Relaxed structures: I4/mmm KAgO(110) on Pmc21 AlInN2(110) [wurtzite (10-10)]

2 cells of KAgO(110) on 2 of AlInN2(110), with [001] along [001]; the film is strained by −0.7% and −4.0% in the plane and +1.8% along its normal. The learned potential PET-MAD placed the film on the substrate, for up to three pairs of terminations. DFT then relaxed up to 6 Å on each side of the interface, with the rest of the substrate held and the rest of the film rigid, and the same atoms of each slab alone.

The strained slab of I4/mmm KAgO(110) alone (24 Ag, 24 K and 24 O atoms), relaxed in r2SCAN+rVV10:
72
Lattice="5.3682 0 0 0 13.2685 0 0 0 32" pbc="T T F"
K 1.179 0.228 6.625
K 1.173 4.462 6.611
K 3.861 6.864 6.63
K 3.858 11.095 6.617
O 3.864 0.321 6.92
Ag 3.86 2.344 6.926
O 3.856 4.367 6.919
O 1.177 6.955 6.92
Ag 1.175 8.978 6.926
O 1.173 11.002 6.92
Ag 3.862 0.273 8.976
Ag 3.854 4.414 8.976
Ag 1.176 6.907 8.976
Ag 1.167 11.048 8.976
O 3.857 0.318 11.03
Ag 3.855 2.344 11.022
O 3.854 4.369 11.03
O 1.174 6.951 11.03
Ag 1.169 8.977 11.023
O 1.165 11.003 11.03
K 1.173 0.283 11.256
K 1.171 4.402 11.254
K 3.858 6.919 11.255
K 3.851 11.037 11.255
K 3.86 0.267 13.718
K 3.856 4.42 13.716
K 1.176 6.902 13.718
K 1.172 11.055 13.716
O 1.175 0.321 13.943
Ag 1.174 2.343 13.944
O 1.171 4.366 13.943
O 3.86 6.955 13.943
Ag 3.858 8.978 13.944
O 3.856 11 13.943
Ag 1.176 0.275 15.999
Ag 1.171 4.413 15.996
Ag 3.86 6.909 15.999
Ag 3.855 11.047 15.996
O 1.17 4.365 18.049
O 3.854 10.999 18.049
O 1.177 0.323 18.054
Ag 1.173 2.344 18.05
O 3.861 6.957 18.054
Ag 3.858 8.978 18.05
K 3.861 0.266 18.276
K 3.855 4.421 18.278
K 1.176 6.9 18.276
K 1.171 11.055 18.278
K 1.176 0.267 20.754
K 1.172 4.42 20.753
K 3.86 6.902 20.754
K 3.856 11.055 20.753
O 3.86 0.321 20.979
Ag 3.858 2.343 20.98
O 3.856 4.366 20.98
O 1.175 6.955 20.979
Ag 1.174 8.978 20.98
O 1.171 11 20.98
Ag 3.863 0.253 23.033
Ag 3.857 4.437 23.03
Ag 1.179 6.888 23.033
Ag 1.173 11.071 23.03
O 3.864 0.314 25.084
Ag 3.86 2.341 25.08
O 3.86 4.37 25.081
O 1.18 6.948 25.084
Ag 1.176 8.976 25.08
O 1.176 11.004 25.081
K 1.18 0.23 25.421
K 1.176 4.456 25.428
K 3.864 6.864 25.421
K 3.86 11.09 25.428
